Relaxed structures from a DFT study of C on Si's site near the interface of nitrided SiO2 on 4H-SiC(11-20)

They can include metastable forms and reference structures, such as a clean host or a free molecule. Learned potentials proposed many of the starting structures, and made any amorphous part.

A periodic cell (C69H4N12O60Si106), relaxed in r2SCAN:
251
Lattice="10.6618 0 0 0 10.0772 0 0.2082 1.0451 27.3764" pbc="T T T"
Si 2.638 0.173 0.613
C 2.724 2.134 0.574
Si 8.017 0.407 0.735
Si 0.951 2.889 0.653
Si 9.954 5.392 0.695
Si 6.194 7.82 0.728
C 6.303 9.694 0.712
Si 6.267 2.858 0.791
Si 4.584 5.29 0.793
Si 0.945 7.842 0.819
N 7.853 2.157 0.918
N 6.21 4.611 0.909
N 0.879 4.651 0.875
N 4.62 7.042 0.932
N 10.016 7.141 0.918
N 1.01 9.605 0.871
C 0.042 2.134 2.147
C 8.933 4.674 2.134
C 3.62 9.661 2.143
Si 0.075 0.243 2.185
Si 5.377 0.266 2.211
Si 3.583 2.747 2.213
Si 8.911 2.783 2.186
C 3.582 4.643 2.235
Si 1.82 5.274 2.233
Si 7.162 5.29 2.209
C 7.2 7.177 2.17
Si 3.647 7.756 2.239
Si 8.979 7.806 2.195
C 8.962 9.707 2.166
C 5.349 2.15 2.254
C 1.876 7.155 2.287
Si 2.718 0.219 3.721
Si 8.071 0.253 3.743
C 2.692 2.119 3.734
Si 0.919 2.75 3.743
Si 9.822 5.29 3.736
C 0.938 9.689 3.75
C 6.287 9.694 3.74
C 8.065 2.158 3.761
Si 6.27 2.774 3.773
C 0.934 4.653 3.776
C 6.285 4.668 3.772
Si 4.489 5.276 3.78
C 4.5 7.177 3.805
C 9.83 7.189 3.756
Si 0.945 7.805 3.822
Si 6.303 7.802 3.761
Si 5.391 0.244 5.279
C 0.055 2.102 5.294
C 5.373 2.141 5.294
Si 3.587 2.749 5.284
Si 8.947 2.76 5.301
C 3.589 4.651 5.303
C 8.952 4.661 5.288
Si 1.806 5.302 5.327
Si 7.175 5.285 5.301
C 7.212 7.179 5.3
Si 3.586 7.806 5.334
Si 9.002 7.81 5.307
C 3.615 9.687 5.27
C 8.945 9.691 5.282
Si 0.068 10.269 5.304
C 1.743 7.24 5.468
C 2.698 2.101 6.821
C 8.044 2.139 6.829
Si 0.939 2.741 6.818
Si 6.267 2.765 6.824
C 0.941 4.617 6.825
C 6.275 4.652 6.827
Si 4.498 5.282 6.827
Si 9.873 5.31 6.818
C 4.518 7.177 6.831
C 10.038 7.242 6.823
C 0.955 7.8 6.824
Si 6.293 7.804 6.815
C 0.949 9.483 6.828
C 6.279 9.692 6.813
Si 2.704 10.268 6.815
Si 8.056 10.322 6.819
C 1.741 7.241 8.179
C 10.72 2.099 8.342
C 8.953 4.656 8.345
Si 1.81 5.307 8.321
C 7.21 7.176 8.325
Si 3.58 7.808 8.324
Si 9.001 7.806 8.336
Si 5.385 10.324 8.344
C 5.373 2.143 8.352
Si 3.591 2.757 8.358
Si 8.946 2.755 8.357
C 3.591 4.657 8.351
Si 7.176 5.283 8.351
C 3.612 9.689 8.356
C 8.945 9.687 8.356
Si 0.068 10.267 8.353
Si 0.946 7.802 9.829
C 2.711 2.134 9.908
C 8.044 2.141 9.899
Si 0.934 2.75 9.884
Si 6.266 2.768 9.882
C 0.94 4.65 9.872
C 6.273 4.657 9.885
Si 4.494 5.281 9.88
Si 9.826 5.279 9.891
C 4.493 7.178 9.867
C 9.841 7.173 9.884
Si 6.291 7.802 9.857
C 0.948 9.684 9.916
C 6.28 9.69 9.87
Si 2.723 10.315 9.9
Si 8.058 10.321 9.891
C 5.384 2.149 11.414
C 10.705 2.133 11.426
Si 3.595 2.765 11.447
C 8.923 4.643 11.434
C 3.621 4.656 11.421
Si 1.835 5.266 11.404
Si 7.15 5.288 11.425
C 1.854 7.172 11.357
C 7.172 7.185 11.397
Si 3.633 7.8 11.423
Si 8.962 7.803 11.41
C 3.614 9.696 11.444
C 8.941 9.694 11.432
Si 5.401 10.324 11.403
Si 8.92 2.749 11.451
Si 10.718 10.311 11.463
Si 9.845 5.285 12.944
C 9.889 7.172 12.938
Si 0.996 7.789 12.931
C 6.295 9.694 12.942
C 2.668 2.145 13.028
C 8.021 2.128 13.032
Si 0.893 2.723 12.996
Si 6.252 2.772 12.972
C 0.932 4.627 12.956
C 6.267 4.662 13.004
Si 4.482 5.29 12.982
C 4.554 7.173 12.994
Si 6.32 7.799 12.959
Si 2.708 10.337 12.992
Si 8.072 10.301 13.001
C 0.953 9.677 13.061
N 5.225 2.143 14.25
N 2.015 7.105 14.195
N 10.579 2.004 14.312
N 3.492 4.627 14.298
N 7.327 7.139 14.258
N 9.014 9.58 14.338
Si 1.882 5.372 14.387
Si 8.941 7.819 14.421
Si 5.349 10.456 14.362
Si 8.995 2.767 14.527
Si 3.642 2.875 14.46
C 9.001 4.67 14.535
Si 7.242 5.38 14.452
Si 3.588 7.822 14.456
C 3.652 9.687 14.469
Si 10.604 10.327 14.553
H 3.141 10.038 15.376
O 6.351 10.114 15.574
O 0.923 5.162 15.711
O 9.647 7.114 15.733
H 8.417 2.272 15.796
O 6.459 4.93 15.795
Si 9.982 5.503 15.904
O 4.164 7.313 15.889
O 3.139 2.522 15.988
O 0.447 9.897 16.073
O 4.149 4.678 17.118
Si 5.733 5.046 17.215
Si 6.387 10.009 17.156
Si 3.329 3.317 17.408
O 9.544 5.061 17.4
Si 4.624 7.59 17.412
O 5.121 9.116 17.605
O 7.761 9.323 17.59
O 5.831 6.564 17.749
Si 0.531 9.969 17.709
O 6.407 1.405 17.769
O 0.387 1.44 18.121
O 1.897 3.57 18.084
O 6.403 3.995 18.237
O 1.953 9.434 18.269
O 4.216 2.499 18.502
O 3.415 7.328 18.451
O 10.074 9.14 18.559
Si 5.826 2.561 18.707
Si 0.936 2.655 19.015
Si 9.87 5.021 18.983
Si 8.522 9.277 19.008
O 0.434 6.036 19.317
Si 2.744 8.5 19.338
O 10.311 3.533 19.437
O 7.887 8.021 19.8
O 8.613 5.491 19.902
O 8.266 10.588 19.938
O 3.949 9.294 20.062
O 6.304 2.327 20.216
O 1.791 2.148 20.287
O 1.786 7.901 20.5
Si 0.66 6.779 20.743
Si 8.431 6.861 20.771
Si 7.206 1.204 20.958
O 9.9 7.396 21.233
Si 4.563 9.774 21.473
O 6.148 10.143 21.452
O 3.749 1.04 21.824
Si 2.346 1.821 21.755
O 1.036 5.705 21.903
O 7.465 6.624 22.037
O 8.052 1.963 22.118
O 1.192 0.942 22.49
O 4.303 8.592 22.547
O 2.641 3.153 22.634
O 9.679 4.114 22.646
O 7 4.22 22.944
Si 8.322 3.276 23.039
Si 0.179 5.151 23.167
Si 6.84 5.798 23.299
O 5.304 6.311 23.563
Si 4.94 7.888 23.852
O 10.18 6.364 23.979
O 6.395 8.535 24.068
Si 1.023 10.829 24.088
Si 2.313 3.384 24.203
O 1.199 4.535 24.251
O 10.129 10.723 24.439
O 8.579 2.788 24.57
O 1.887 9.567 24.572
O 7.693 5.984 24.675
O 1.651 2.049 24.831
O 7.558 10.525 25.032
O 3.598 3.747 25.098
Si 9.1 6.66 25.124
O 4.01 8.225 25.148
O 8.886 8.26 25.062
Si 8.893 1.337 25.201
Si 7.43 8.935 25.213
Si 2.855 9.167 25.802
Si 4.043 3.997 26.628
O 9.544 6.129 26.59
O 6.901 8.399 26.638
O 3.399 10.497 26.627
O 9.173 1.327 26.787
O 5.596 3.48 26.838
H 0.414 3.629 26.794
O 4.111 5.625 26.858
O 1.925 8.36 26.857
H 5.971 11.084 27.198

A periodic cell (C69H4N12O60Si106, charge +1, net moment 1 μB), relaxed in r2SCAN:
251
Lattice="10.6618 0 0 0 10.0772 0 0.2082 1.0451 27.3764" pbc="T T T"
Si 2.628 0.189 0.59
C 2.715 2.15 0.563
Si 0.943 2.905 0.634
Si 8.003 0.424 0.714
Si 9.94 5.404 0.676
Si 6.179 7.837 0.709
C 6.29 9.71 0.7
Si 6.255 2.875 0.778
Si 4.572 5.305 0.781
Si 0.927 7.86 0.786
N 7.84 2.173 0.911
N 6.196 4.627 0.903
N 0.867 4.667 0.87
N 4.607 7.057 0.928
N 10.001 7.156 0.902
N 0.998 9.621 0.854
C 0.031 2.154 2.136
C 8.92 4.69 2.125
C 3.607 9.678 2.131
Si 0.06 0.266 2.154
Si 5.364 0.284 2.195
C 5.337 2.167 2.247
Si 3.572 2.763 2.198
Si 8.898 2.8 2.171
C 3.57 4.66 2.23
Si 1.809 5.287 2.22
Si 7.148 5.305 2.198
C 7.181 7.193 2.161
Si 3.635 7.774 2.224
Si 8.957 7.823 2.165
C 8.949 9.723 2.153
C 1.862 7.171 2.267
Si 2.713 0.239 3.703
Si 8.051 0.275 3.721
C 2.683 2.135 3.726
Si 0.912 2.769 3.726
Si 9.807 5.3 3.718
C 9.813 7.204 3.738
Si 6.281 7.818 3.744
C 0.926 9.708 3.731
C 6.273 9.71 3.729
C 8.054 2.176 3.753
Si 6.256 2.789 3.763
C 0.922 4.673 3.772
C 6.272 4.684 3.767
Si 4.475 5.29 3.773
C 4.474 7.191 3.803
Si 0.914 7.833 3.753
Si 10.697 0.24 5.25
Si 5.387 0.26 5.271
C 0.048 2.129 5.286
C 5.364 2.157 5.29
Si 3.574 2.759 5.28
Si 8.932 2.777 5.294
C 3.571 4.674 5.303
C 8.948 4.679 5.281
Si 1.782 5.309 5.328
Si 7.163 5.292 5.296
C 7.19 7.188 5.288
Si 3.58 7.832 5.335
Si 8.95 7.837 5.251
C 3.609 9.7 5.256
C 8.93 9.708 5.268
C 1.69 7.281 5.464
C 0.761 7.94 6.505
C 2.693 2.092 6.82
C 8.042 2.148 6.824
Si 0.94 2.743 6.824
Si 6.262 2.771 6.825
C 0.951 4.633 6.844
C 6.274 4.659 6.826
Si 4.493 5.279 6.833
Si 9.883 5.313 6.804
C 4.505 7.178 6.831
C 10.054 7.282 6.777
Si 6.288 7.811 6.812
C 0.92 9.459 6.782
C 6.272 9.696 6.805
Si 2.709 10.259 6.801
Si 8.044 10.335 6.816
C 10.724 2.088 8.339
C 8.965 4.67 8.336
C 7.222 7.178 8.315
Si 9.005 7.825 8.338
C 8.937 9.693 8.35
Si 5.389 10.322 8.346
C 5.382 2.132 8.351
Si 3.603 2.733 8.366
Si 8.95 2.758 8.355
C 3.618 4.622 8.359
Si 1.845 5.245 8.379
Si 7.181 5.284 8.352
Si 3.643 7.8 8.37
C 3.607 9.679 8.352
Si 10.714 10.256 8.355
C 1.926 7.105 8.488
C 2.718 2.118 9.912
C 8.055 2.142 9.898
Si 0.937 2.724 9.902
Si 6.274 2.762 9.888
C 0.941 4.613 9.898
C 6.291 4.65 9.887
Si 4.513 5.266 9.895
Si 9.837 5.269 9.898
C 4.544 7.167 9.898
C 9.853 7.167 9.876
Si 0.955 7.794 9.903
Si 6.323 7.799 9.874
C 0.951 9.672 9.911
C 6.285 9.686 9.869
Si 2.728 10.304 9.909
Si 8.06 10.324 9.899
C 5.393 2.141 11.415
C 10.71 2.116 11.437
C 3.631 4.646 11.428
C 8.936 4.637 11.438
Si 1.843 5.247 11.429
Si 7.163 5.28 11.435
C 1.867 7.158 11.412
C 7.193 7.177 11.406
Si 3.651 7.788 11.447
Si 8.974 7.796 11.421
C 3.62 9.684 11.447
C 8.946 9.687 11.432
Si 5.407 10.317 11.411
Si 8.929 2.743 11.461
Si 3.602 2.754 11.457
Si 10.721 10.302 11.476
C 9.899 7.164 12.945
C 6.302 9.686 12.945
C 2.677 2.136 13.034
C 8.029 2.121 13.034
Si 0.9 2.711 13.011
Si 6.261 2.764 12.979
C 0.941 4.615 12.973
C 6.277 4.654 13.008
Si 4.492 5.281 12.996
Si 9.854 5.276 12.957
C 4.565 7.164 13.008
Si 1.003 7.782 12.974
Si 6.33 7.792 12.971
Si 2.715 10.329 13.004
Si 8.078 10.294 13.009
C 0.96 9.669 13.069
N 2.026 7.096 14.227
N 10.583 1.996 14.319
N 5.233 2.134 14.251
N 3.502 4.617 14.305
N 7.335 7.131 14.264
N 9.02 9.572 14.338
Si 1.892 5.36 14.411
Si 8.946 7.811 14.433
Si 5.359 10.448 14.372
Si 9.001 2.76 14.538
Si 3.653 2.865 14.473
C 9.007 4.663 14.541
Si 7.249 5.372 14.465
Si 3.601 7.814 14.479
C 3.66 9.679 14.477
Si 10.608 10.321 14.567
H 3.151 10.033 15.384
O 6.363 10.101 15.575
O 0.927 5.148 15.725
O 9.659 7.105 15.735
H 8.416 2.261 15.8
O 6.46 4.922 15.799
Si 9.987 5.494 15.919
O 4.19 7.306 15.9
O 3.148 2.512 15.994
O 0.452 9.883 16.076
O 4.156 4.669 17.119
Si 5.739 5.037 17.226
Si 6.401 10.004 17.162
Si 3.335 3.31 17.418
O 9.538 5.051 17.405
Si 4.641 7.584 17.429
O 5.138 9.109 17.612
O 7.781 9.326 17.587
Si 0.538 9.961 17.716
O 6.412 1.404 17.762
O 5.844 6.553 17.76
O 0.388 1.435 18.111
O 1.899 3.565 18.081
O 6.412 3.986 18.242
O 1.964 9.43 18.264
O 4.222 2.492 18.509
O 3.424 7.324 18.455
O 10.085 9.131 18.567
Si 5.832 2.552 18.712
Si 0.936 2.649 19.009
Si 9.867 5.012 18.991
Si 8.532 9.27 19.011
O 0.43 6.031 19.315
Si 2.748 8.497 19.339
O 10.311 3.524 19.436
O 7.888 8.012 19.792
O 8.609 5.481 19.907
O 8.272 10.578 19.944
O 3.952 9.293 20.062
O 6.31 2.315 20.219
O 1.795 2.138 20.276
O 1.785 7.9 20.497
Si 0.658 6.778 20.74
Si 8.428 6.855 20.769
Si 7.21 1.193 20.962
O 9.897 7.39 21.233
Si 4.564 9.774 21.473
O 6.15 10.135 21.458
Si 2.348 1.82 21.745
O 3.75 1.04 21.825
O 1.037 5.704 21.9
O 7.459 6.624 22.034
O 8.053 1.956 22.123
O 1.189 0.946 22.482
O 4.294 8.594 22.549
O 2.637 3.156 22.623
O 9.672 4.119 22.639
O 6.992 4.216 22.941
Si 8.318 3.277 23.031
Si 10.837 5.152 23.159
Si 6.833 5.794 23.29
O 5.299 6.31 23.563
Si 4.937 7.887 23.844
O 10.18 6.366 23.976
O 6.39 8.537 24.063
Si 1.022 10.833 24.076
Si 2.306 3.385 24.188
O 1.187 4.53 24.248
O 10.131 10.722 24.441
O 8.578 2.794 24.566
O 1.884 9.568 24.561
O 7.685 5.984 24.67
O 1.656 2.047 24.827
O 7.556 10.529 25.036
O 3.59 3.757 25.086
Si 9.092 6.66 25.108
O 4.013 8.226 25.15
O 8.883 8.261 25.063
Si 8.892 1.342 25.188
Si 7.428 8.938 25.202
Si 2.855 9.171 25.784
Si 4.034 4.012 26.609
O 9.531 6.131 26.583
O 6.895 8.406 26.632
O 3.394 10.501 26.621
O 9.17 1.341 26.782
O 5.585 3.494 26.831
H 0.399 3.644 26.781
O 1.921 8.368 26.846
O 4.096 5.639 26.852
H 5.96 11.1 27.183

A periodic cell (C69H4N12O60Si106, charge +1, net moment 1 μB), relaxed in r2SCAN:
251
Lattice="10.6618 0 0 0 10.0772 0 0.2082 1.0451 27.3764" pbc="T T T"
Si 2.639 0.176 0.603
C 2.726 2.137 0.569
Si 0.955 2.891 0.638
Si 8.017 0.409 0.722
Si 9.954 5.394 0.682
Si 6.192 7.824 0.719
C 6.303 9.697 0.708
Si 6.267 2.862 0.781
Si 4.585 5.294 0.784
Si 0.948 7.845 0.816
N 7.852 2.159 0.916
N 6.209 4.614 0.907
N 0.88 4.654 0.873
N 4.62 7.044 0.938
N 10.019 7.142 0.918
N 1.012 9.606 0.872
C 0.043 2.135 2.139
C 8.934 4.675 2.131
C 3.62 9.665 2.143
Si 0.075 0.243 2.174
Si 5.377 0.27 2.203
C 5.348 2.153 2.25
Si 3.584 2.749 2.201
Si 8.911 2.784 2.176
C 3.583 4.647 2.232
Si 1.824 5.28 2.22
Si 7.163 5.292 2.201
C 7.198 7.179 2.169
Si 3.648 7.762 2.238
Si 8.975 7.809 2.181
C 8.961 9.709 2.162
C 1.876 7.16 2.301
Si 2.72 0.223 3.715
Si 8.069 0.252 3.734
C 2.693 2.123 3.732
Si 0.92 2.755 3.721
Si 9.818 5.288 3.722
C 9.827 7.187 3.748
C 6.288 9.695 3.737
C 8.063 2.158 3.756
Si 6.269 2.775 3.763
C 0.934 4.657 3.764
C 6.285 4.672 3.769
Si 4.493 5.282 3.767
C 4.497 7.181 3.812
Si 0.93 7.803 3.82
Si 6.307 7.805 3.757
C 0.938 9.69 3.755
Si 0.051 0.246 5.27
Si 5.397 0.243 5.273
C 0.046 2.142 5.273
C 5.377 2.141 5.29
Si 3.598 2.755 5.272
Si 8.934 2.766 5.292
C 3.598 4.657 5.297
C 8.946 4.666 5.281
Si 1.813 5.245 5.311
Si 7.169 5.29 5.297
C 7.224 7.183 5.302
Si 3.598 7.805 5.347
Si 9.014 7.809 5.291
C 3.611 9.688 5.272
C 8.951 9.691 5.283
C 1.725 7.217 5.502
C 2.72 2.141 6.821
C 8.047 2.142 6.829
Si 0.939 2.724 6.818
Si 6.266 2.764 6.824
C 0.942 4.604 6.825
C 6.276 4.652 6.827
Si 4.504 5.282 6.827
Si 9.858 5.254 6.818
C 4.53 7.176 6.83
C 10.082 7.218 6.823
C 0.958 7.455 6.824
Si 6.306 7.81 6.814
C 6.282 9.695 6.813
C 0.948 9.834 6.829
Si 2.742 10.321 6.815
Si 8.058 10.325 6.819
C 1.723 7.219 8.145
Si 1.816 5.249 8.337
C 7.222 7.18 8.322
Si 3.592 7.806 8.311
Si 5.39 10.323 8.349
C 5.376 2.143 8.354
C 10.71 2.14 8.361
Si 3.602 2.762 8.368
Si 8.933 2.761 8.366
C 3.6 4.663 8.355
C 8.946 4.66 8.351
Si 7.17 5.287 8.355
Si 9.014 7.804 8.353
C 3.607 9.69 8.352
C 8.951 9.687 8.353
Si 10.712 10.321 8.388
Si 0.931 7.801 9.833
C 2.711 2.139 9.908
C 8.043 2.14 9.903
Si 0.935 2.755 9.904
Si 6.264 2.769 9.89
C 0.939 4.654 9.883
C 6.274 4.66 9.886
Si 4.497 5.287 9.892
Si 9.821 5.277 9.904
C 4.489 7.183 9.86
C 9.838 7.17 9.892
Si 6.294 7.805 9.86
C 0.948 9.685 9.911
C 6.28 9.691 9.871
Si 2.724 10.319 9.905
Si 8.055 10.32 9.898
C 1.854 7.177 11.347
C 10.706 2.132 11.433
C 5.384 2.152 11.417
C 8.923 4.643 11.438
C 3.621 4.66 11.423
Si 1.839 5.271 11.418
Si 7.149 5.29 11.434
C 7.17 7.186 11.397
Si 3.634 7.805 11.426
Si 8.957 7.805 11.423
C 3.614 9.7 11.443
C 8.94 9.696 11.434
Si 5.402 10.327 11.41
Si 8.919 2.748 11.462
Si 3.595 2.767 11.457
Si 10.718 10.31 11.475
C 9.888 7.174 12.94
Si 0.994 7.793 12.934
C 6.295 9.697 12.944
C 2.669 2.148 13.032
C 8.022 2.13 13.036
Si 0.894 2.724 13.007
Si 6.252 2.775 12.98
C 0.932 4.63 12.959
C 6.267 4.665 13.007
Si 4.483 5.293 12.991
Si 9.844 5.287 12.954
C 4.553 7.177 12.99
Si 6.318 7.802 12.965
Si 2.708 10.341 12.999
Si 8.071 10.304 13.011
C 0.954 9.679 13.062
N 2.016 7.106 14.186
N 10.578 2.006 14.315
N 5.224 2.145 14.251
N 3.492 4.63 14.298
N 7.327 7.141 14.257
N 9.015 9.582 14.338
Si 1.883 5.375 14.395
Si 8.939 7.822 14.43
Si 5.351 10.458 14.371
Si 8.996 2.77 14.538
Si 3.644 2.877 14.472
C 9.001 4.673 14.539
Si 7.241 5.382 14.462
Si 3.588 7.824 14.46
C 3.652 9.689 14.471
Si 10.605 10.329 14.565
H 3.141 10.039 15.379
O 6.358 10.114 15.573
O 0.923 5.167 15.713
O 9.648 7.116 15.735
H 8.414 2.271 15.802
O 6.454 4.928 15.795
Si 9.982 5.506 15.915
O 4.167 7.305 15.882
O 3.137 2.522 15.992
O 0.452 9.891 16.073
O 4.146 4.674 17.115
Si 5.729 5.043 17.222
Si 6.385 10.007 17.16
Si 3.325 3.316 17.418
O 9.538 5.059 17.402
Si 4.62 7.587 17.411
O 5.112 9.114 17.59
O 7.758 9.32 17.591
O 5.828 6.563 17.747
Si 0.531 9.966 17.716
O 6.397 1.404 17.766
O 0.38 1.439 18.111
O 1.889 3.568 18.084
O 6.401 3.991 18.238
O 1.954 9.437 18.274
O 3.404 7.323 18.437
O 4.213 2.499 18.51
O 10.072 9.134 18.555
Si 5.823 2.558 18.713
Si 0.926 2.651 19.013
Si 9.862 5.017 18.988
Si 8.522 9.274 19.01
O 0.428 6.029 19.317
Si 2.742 8.492 19.337
O 10.299 3.526 19.433
O 7.886 8.019 19.802
O 8.604 5.488 19.903
O 8.269 10.587 19.937
O 3.959 9.271 20.059
O 6.306 2.322 20.219
O 1.777 2.14 20.284
O 1.784 7.894 20.498
Si 0.658 6.773 20.744
Si 8.427 6.858 20.773
Si 7.208 1.198 20.959
O 9.898 7.388 21.236
Si 4.566 9.767 21.467
O 6.151 10.134 21.45
Si 2.347 1.812 21.746
O 3.752 1.037 21.8
O 1.037 5.697 21.902
O 7.461 6.622 22.039
O 8.049 1.956 22.124
O 1.203 0.925 22.49
O 2.641 3.144 22.628
O 9.673 4.112 22.644
O 4.298 8.598 22.555
O 6.994 4.215 22.947
Si 8.318 3.273 23.037
Si 0.177 5.144 23.163
Si 6.836 5.793 23.297
O 5.302 6.31 23.567
Si 4.941 7.887 23.849
O 10.185 6.358 23.982
O 6.396 8.535 24.069
Si 1.026 10.82 24.085
Si 2.311 3.374 24.193
O 1.191 4.519 24.249
O 10.131 10.721 24.437
O 8.577 2.788 24.571
O 1.875 9.554 24.587
O 7.689 5.981 24.675
O 1.663 2.036 24.832
O 7.56 10.523 25.047
O 3.595 3.747 25.091
Si 9.098 6.655 25.115
O 8.889 8.257 25.068
Si 8.895 1.337 25.194
O 4.017 8.222 25.155
Si 7.433 8.932 25.209
Si 2.86 9.161 25.801
Si 4.044 4 26.613
O 9.539 6.126 26.589
O 6.903 8.394 26.639
O 3.404 10.493 26.63
O 9.181 1.331 26.786
O 5.596 3.482 26.834
H 0.411 3.633 26.784
O 4.109 5.627 26.856
O 1.945 8.353 26.875
H 5.972 11.086 27.192
